Relaxed structures: I-42d ZnGeP2(100) on I4/mmm Sr2TiO4(001)

1 cell of ZnGeP2(100) on 4 of Sr2TiO4(001), with [010] along [1-10]; the film is strained by +2.8% and +1.1% in the plane and −1.7% along its normal. The learned potential PET-MAD placed the film on the substrate, for up to three pairs of terminations. DFT then relaxed up to 6 Å on each side of the interface, with the rest of the substrate held and the rest of the film rigid, and the same atoms of each slab alone.

The interface (18 Ge, 48 O, 36 P, 24 Sr, 12 Ti and 18 Zn atoms), relaxed in r2SCAN+rVV10:
156
Lattice="3.8813 3.8813 0 -7.7626 7.7626 0 0 0 56" pbc="T T F"
O -0.007 3.88 7.46
O 3.875 3.88 7.46
O -3.888 7.762 7.46
O -0.007 7.762 7.46
Sr -1.936 1.946 7.627
Sr 1.946 1.946 7.627
Sr -5.817 5.828 7.627
Sr -1.936 5.828 7.627
Ti 0.002 0.004 9.4
O -0.003 1.942 9.412
Ti -3.879 3.885 9.4
O -1.944 3.882 9.414
Ti 0.002 3.885 9.4
O 1.937 3.882 9.414
O -3.884 5.823 9.412
O -0.003 5.823 9.412
O -5.825 7.764 9.414
Ti -3.879 7.767 9.4
O -1.944 7.764 9.414
O -3.884 9.704 9.412
Sr -1.939 1.944 11.259
Sr 1.942 1.944 11.259
Sr -5.82 5.825 11.259
Sr -1.939 5.825 11.259
O -0.005 3.882 11.413
O 3.876 3.882 11.413
O -3.886 7.763 11.413
O -0.005 7.763 11.413
O -1.941 1.941 13.726
O 1.941 1.941 13.726
O -5.822 5.822 13.726
O -1.941 5.822 13.726
Sr 0 0 13.885
Sr -3.881 3.881 13.885
Sr 0 3.881 13.885
Sr -3.881 7.763 13.885
Ti -1.941 1.941 15.716
O 0 1.941 15.716
Ti 1.941 1.941 15.716
O -1.941 3.881 15.716
O 1.941 3.881 15.716
Ti -5.822 5.822 15.716
O -3.881 5.822 15.716
Ti -1.941 5.822 15.716
O 0 5.822 15.716
O -5.822 7.763 15.716
O -1.941 7.763 15.716
O -3.881 9.703 15.716
Sr 0 0 17.547
Sr -3.881 3.881 17.547
Sr 0 3.881 17.547
Sr -3.881 7.763 17.547
O -1.941 1.941 17.706
O 1.941 1.941 17.706
O -5.822 5.822 17.706
O -1.941 5.822 17.706
O 0.034 3.859 19.994
O -0.005 7.738 20.01
O -3.912 7.804 19.999
O -3.88 11.601 20.005
Sr -1.975 1.978 20.179
Sr -5.795 5.806 20.179
Sr -1.94 5.838 20.184
Sr -5.812 9.709 20.176
Ti 0.007 0.02 21.858
O 0.013 1.9 21.988
Ti -3.886 3.909 21.971
O -1.961 3.887 21.98
Ti -0.005 3.9 22.048
O -3.883 5.808 21.985
O 0 5.832 22.039
O -5.851 7.766 22.044
O -1.93 7.779 21.975
O 1.98 3.895 22.061
Ti -3.874 7.783 22.071
O -3.888 9.746 22.108
Sr -1.97 2.01 23.903
Sr 1.93 2.012 23.901
O -0.049 3.757 23.858
Sr -5.799 5.859 23.919
Sr -1.92 5.861 23.913
O -3.837 7.681 23.886
O -0.033 7.753 24.038
O -7.692 7.819 24.266
Zn -3.87 4.136 26.031
Ge -0.029 0.16 26.078
P 1.747 4.22 26.641
P -1.721 4.377 26.718
P -5.645 7.992 26.755
P -2.135 8.149 26.872
Zn 1.974 2.311 28.145
Zn -1.953 2.352 28.072
Ge -5.762 6.153 28.245
Ge -1.993 6.151 28.169
P -0.004 2.312 29.457
P -0.017 6.183 29.456
P -3.851 10.1 29.501
P -3.86 6.191 29.569
Ge 0.001 0.391 30.817
Zn -3.866 4.213 30.838
Ge 0.015 4.26 30.796
Zn -3.878 8.159 30.846
P 1.951 4.256 32.143
P -1.912 4.275 32.158
P -5.834 8.121 32.156
P -1.933 8.141 32.173
Zn -1.936 2.318 33.492
Zn 1.953 2.313 33.492
Ge -5.811 6.2 33.491
Ge -1.935 6.201 33.49
P 0.008 2.319 34.842
P -3.871 6.196 34.811
P -0.012 6.18 34.825
P -3.852 10.097 34.827
Ge 0.006 0.379 36.158
Zn -3.869 4.254 36.161
Ge 0.011 4.259 36.16
Zn -3.877 8.14 36.161
P -1.912 4.275 37.496
P 1.951 4.256 37.48
P -5.834 8.121 37.494
P -1.933 8.141 37.511
Zn -1.936 2.318 38.83
Zn 1.953 2.313 38.83
Ge -5.811 6.2 38.829
Ge -1.935 6.201 38.827
P -3.871 6.196 40.149
P 0.008 2.319 40.179
P -0.012 6.18 40.163
P -3.852 10.097 40.164
Ge 0.006 0.379 41.496
Zn -3.869 4.254 41.499
Ge 0.011 4.259 41.498
Zn -3.877 8.14 41.498
P -1.912 4.275 42.833
P 1.951 4.256 42.818
P -5.834 8.121 42.831
P -1.933 8.141 42.848
Zn -1.969 2.319 44.159
Zn 1.941 2.306 44.156
Ge -5.795 6.195 44.173
Ge -1.918 6.207 44.186
P -0.012 2.332 45.448
P -3.858 6.193 45.521
P -0.008 6.18 45.525
P -3.857 10.093 45.477
Ge -0.067 0.414 46.774
Zn -3.722 4.231 46.924
Ge -0.042 4.22 46.855
Zn -3.864 8.153 46.876
P 1.931 3.988 48.169
P -1.81 4.498 48.34
Ge -5.91 6.05 48.288
P -5.937 8.236 48.255
P -1.909 7.837 48.416
Zn -1.923 2.31 48.554

The strained slab of I-42d ZnGeP2(100) alone (18 Ge, 36 P and 18 Zn atoms), relaxed in r2SCAN+rVV10:
72
Lattice="3.8813 3.8813 0 -7.7626 7.7626 0 0 0 38.4" pbc="T T F"
Ge -3.779 11.246 7.457
Zn -3.889 4.282 8.796
P -1.688 4.386 8.988
P -2.223 8.131 9.168
P 2.916 4.246 9.327
P -6.505 8.1 9.393
Zn -1.866 2.528 10.476
Ge -1.993 6.148 10.488
Zn 2.022 2.353 10.576
Ge -5.895 6.112 10.608
P 0.004 6.167 11.799
P 0.031 2.379 11.889
P -3.91 6.177 11.872
P -3.874 10.019 11.995
Ge 0 0.391 13.215
Zn -3.872 4.216 13.195
Ge 0.016 4.298 13.22
Zn -3.886 8.057 13.272
P 1.948 4.255 14.545
P -1.915 4.275 14.561
P -5.837 8.121 14.559
P -1.936 8.14 14.576
Zn -1.939 2.318 15.895
Zn 1.95 2.313 15.895
Ge -5.814 6.199 15.894
Ge -1.938 6.201 15.892
P 0.005 2.318 17.245
P -3.874 6.196 17.214
P -0.015 6.18 17.228
P -3.855 10.097 17.23
Ge 0.003 0.379 18.561
Zn -3.872 4.254 18.564
Ge 0.008 4.259 18.563
Zn -3.88 8.14 18.563
P -1.915 4.275 19.898
P 1.948 4.255 19.883
P -5.837 8.121 19.896
P -1.936 8.14 19.913
Zn -1.939 2.318 21.232
Zn 1.95 2.313 21.233
Ge -5.814 6.199 21.232
Ge -1.938 6.201 21.23
P 0.005 2.318 22.582
P -3.874 6.196 22.552
P -0.015 6.18 22.565
P -3.855 10.097 22.567
Ge 0.003 0.379 23.899
Zn -3.872 4.254 23.901
Ge 0.008 4.259 23.9
Zn -3.88 8.14 23.901
P -1.915 4.275 25.236
P 1.948 4.255 25.22
P -5.837 8.121 25.234
P -1.936 8.14 25.251
Zn -1.972 2.319 26.561
Zn 1.938 2.306 26.558
Ge -5.798 6.195 26.576
Ge -1.921 6.206 26.588
P -0.015 2.332 27.851
P -3.861 6.193 27.923
P -0.01 6.18 27.927
P -3.86 10.093 27.879
Ge -0.07 0.414 29.177
Zn -3.725 4.231 29.326
Ge -0.045 4.22 29.257
Zn -3.867 8.153 29.279
P 1.928 3.988 30.571
P -1.813 4.498 30.742
Ge -5.913 6.05 30.69
P -5.94 8.236 30.657
P -1.912 7.837 30.818
Zn -1.926 2.31 30.956

The interface (18 Ge, 48 O, 36 P, 24 Sr, 12 Ti and 18 Zn atoms), relaxed in r2SCAN+rVV10:
156
Lattice="3.8813 3.8813 0 -7.7626 7.7626 0 0 0 56" pbc="T T F"
O -0.007 3.88 6.922
O 3.875 3.88 6.922
O -3.888 7.762 6.922
O -0.007 7.762 6.922
Sr -1.936 1.946 7.088
Sr 1.946 1.946 7.088
Sr -5.817 5.828 7.088
Sr -1.936 5.828 7.088
Ti 0.002 0.004 8.862
O -0.003 1.942 8.874
Ti -3.879 3.885 8.862
O -1.944 3.882 8.875
Ti 0.002 3.885 8.862
O 1.937 3.882 8.875
O -3.884 5.823 8.874
O -0.003 5.823 8.874
O -5.825 7.764 8.875
Ti -3.879 7.767 8.862
O -1.944 7.764 8.875
O -3.884 9.704 8.874
Sr -1.939 1.944 10.72
Sr 1.942 1.944 10.72
Sr -5.82 5.825 10.72
Sr -1.939 5.825 10.72
O -0.005 3.882 10.875
O 3.876 3.882 10.875
O -3.886 7.763 10.875
O -0.005 7.763 10.875
O -1.941 1.941 13.188
O 1.941 1.941 13.188
O -5.822 5.822 13.188
O -1.941 5.822 13.188
Sr 0 0 13.346
Sr -3.881 3.881 13.346
Sr 0 3.881 13.346
Sr -3.881 7.763 13.346
Ti -1.941 1.941 15.177
O 0 1.941 15.177
Ti 1.941 1.941 15.177
O -1.941 3.881 15.177
O 1.941 3.881 15.177
Ti -5.822 5.822 15.177
O -3.881 5.822 15.177
Ti -1.941 5.822 15.177
O 0 5.822 15.177
O -5.822 7.763 15.177
O -1.941 7.763 15.177
O -3.881 9.703 15.177
Sr 0 0 17.008
Sr -3.881 3.881 17.008
Sr 0 3.881 17.008
Sr -3.881 7.763 17.008
O -1.941 1.941 17.167
O 1.941 1.941 17.167
O -5.822 5.822 17.167
O -1.941 5.822 17.167
O -3.838 3.919 19.486
O -0.11 3.955 19.463
O -7.665 7.722 19.463
O -3.918 7.741 19.495
Sr -1.902 1.928 19.641
Sr 1.903 1.969 19.641
Sr -1.892 5.786 19.638
Sr -5.879 5.898 19.644
Ti -3.885 3.917 21.334
O 1.932 3.892 21.347
O -0.012 1.952 21.399
Ti -3.876 7.772 21.358
O -1.931 7.776 21.444
Ti -0.019 0.02 21.513
Ti 0.001 3.898 21.501
O -3.878 9.684 21.514
O -1.987 3.914 21.603
O -3.888 5.836 21.561
O 0.01 5.884 21.55
O -5.783 7.781 21.615
Sr 1.835 2.058 23.314
Sr -1.841 5.83 23.34
Sr -1.882 1.899 23.373
O 0.098 3.81 23.363
O 3.729 3.935 23.383
Sr -2.024 9.75 23.359
O -3.532 7.762 23.6
O -0.314 7.858 23.742
P -4.364 7.933 25.029
P -3.425 3.949 25.215
Ge -0.084 5.58 26.273
Ge -3.791 6.051 26.345
Zn -3.781 9.607 26.527
Zn -0.097 3.099 26.771
P -2.046 2.175 27.615
P 1.948 2.248 27.626
P -5.737 6.13 27.665
P -1.913 6.095 27.7
Zn -1.954 4.146 29.007
Ge 2.013 4.188 28.989
Zn -1.934 8.037 29
Ge -5.821 8.055 28.984
P 0.032 0.273 30.329
P 0.053 4.165 30.311
P -3.893 8.024 30.323
P -3.876 4.151 30.354
Zn 0.013 2.212 31.666
Ge -3.862 6.093 31.665
Ge 0.014 6.095 31.663
Zn -3.861 9.969 31.666
P -1.944 2.192 32.999
P 1.957 2.212 33.016
P -5.785 6.109 33.001
P -1.923 6.09 32.985
Zn -1.921 4.147 34.335
Ge 1.96 4.152 34.334
Ge -5.808 8.035 34.332
Zn -1.928 8.034 34.334
P 0.018 0.268 35.654
P -3.865 4.153 35.684
P 0.037 4.168 35.669
P -3.885 8.014 35.668
Zn 0.013 2.212 37.003
Ge -3.862 6.093 37.003
Ge 0.014 6.095 37.001
Zn -3.861 9.969 37.004
P -1.944 2.192 38.336
P -5.785 6.109 38.338
P -1.923 6.09 38.323
P 1.957 2.212 38.353
Zn -1.921 4.147 39.672
Ge 1.96 4.152 39.671
Ge -5.808 8.035 39.67
Zn -1.928 8.034 39.672
P 0.018 0.268 40.991
P -3.865 4.153 41.022
P 0.037 4.168 41.007
P -3.885 8.014 41.005
Zn 0.013 2.212 42.341
Ge -3.862 6.093 42.34
Ge 0.014 6.095 42.338
Zn -3.861 9.969 42.341
P -1.908 6.123 43.636
P -1.918 2.108 43.683
P 1.944 2.191 43.703
P -5.824 6.128 43.677
Zn -1.827 4.154 44.872
Ge -5.869 8.044 45.041
Zn -1.974 8.056 45.018
Ge 1.925 4.062 45.09
P -3.756 4.207 46.101
P -0.006 4.288 46.399
P -3.984 7.929 46.376
P -0.022 0.244 46.489
Zn -0.921 2.345 47.351
Zn -3.259 9.787 47.532
Ge -3.656 5.962 47.646
Ge 0.407 6.335 47.608
P -1.603 6.819 48.957
P -1.604 9.06 49.033

The strained slab of I-42d ZnGeP2(100) alone (18 Ge, 36 P and 18 Zn atoms), relaxed in r2SCAN+rVV10:
72
Lattice="3.8813 3.8813 0 -7.7626 7.7626 0 0 0 38.4" pbc="T T F"
P -2.985 7.815 7.177
P -0.73 7.823 7.25
Ge -0.239 5.8 8.598
Ge -3.775 5.992 8.565
Zn -3.714 9.454 8.689
Zn -0.137 3.238 8.848
P 1.959 2.34 9.701
P -2.077 2.317 9.792
P -5.73 6.283 9.841
P -2.004 6.063 10.084
Ge 2.03 4.276 11.114
Ge -5.851 8.188 11.15
Zn -1.97 8.15 11.175
Zn -1.954 4.126 11.323
P 0.013 0.374 12.499
P 0.094 4.24 12.51
P -3.927 8.141 12.514
P -3.925 4.229 12.563
Zn -0.013 2.303 13.861
Ge -3.888 6.184 13.86
Ge -0.012 6.186 13.859
Zn -3.887 10.06 13.861
P -1.97 2.283 15.194
P 1.931 2.303 15.211
P -5.811 6.2 15.196
P -1.949 6.181 15.18
Zn -1.946 4.238 16.53
Ge 1.934 4.243 16.529
Ge -5.834 8.126 16.527
Zn -1.954 8.125 16.53
P -0.008 0.359 17.849
P -3.891 4.244 17.88
P 0.011 4.26 17.865
P -3.911 8.105 17.863
Zn -0.013 2.303 19.199
Ge -3.888 6.184 19.198
Ge -0.012 6.186 19.196
Zn -3.887 10.06 19.199
P -1.97 2.283 20.532
P 1.931 2.303 20.549
P -5.811 6.2 20.533
P -1.949 6.181 20.518
Zn -1.946 4.238 21.868
Ge 1.934 4.243 21.867
Ge -5.834 8.126 21.865
Zn -1.954 8.125 21.867
P -0.008 0.359 23.187
P -3.891 4.244 23.217
P 0.011 4.26 23.202
P -3.911 8.105 23.2
Zn -0.013 2.303 24.536
Ge -3.888 6.184 24.535
Ge -0.012 6.186 24.534
Zn -3.887 10.06 24.536
P -1.934 6.214 25.832
P -1.944 2.199 25.878
P 1.918 2.282 25.899
P -5.85 6.219 25.872
Zn -1.852 4.246 27.067
Ge -5.895 8.135 27.237
Zn -2 8.147 27.214
Ge 1.9 4.153 27.285
P -3.781 4.298 28.297
P -0.032 4.379 28.594
P -4.01 8.02 28.571
P -0.048 0.335 28.685
Zn -0.947 2.436 29.547
Zn -3.284 9.878 29.727
Ge -3.682 6.053 29.841
Ge 0.381 6.426 29.804
P -1.629 6.911 31.153
P -1.63 9.151 31.228
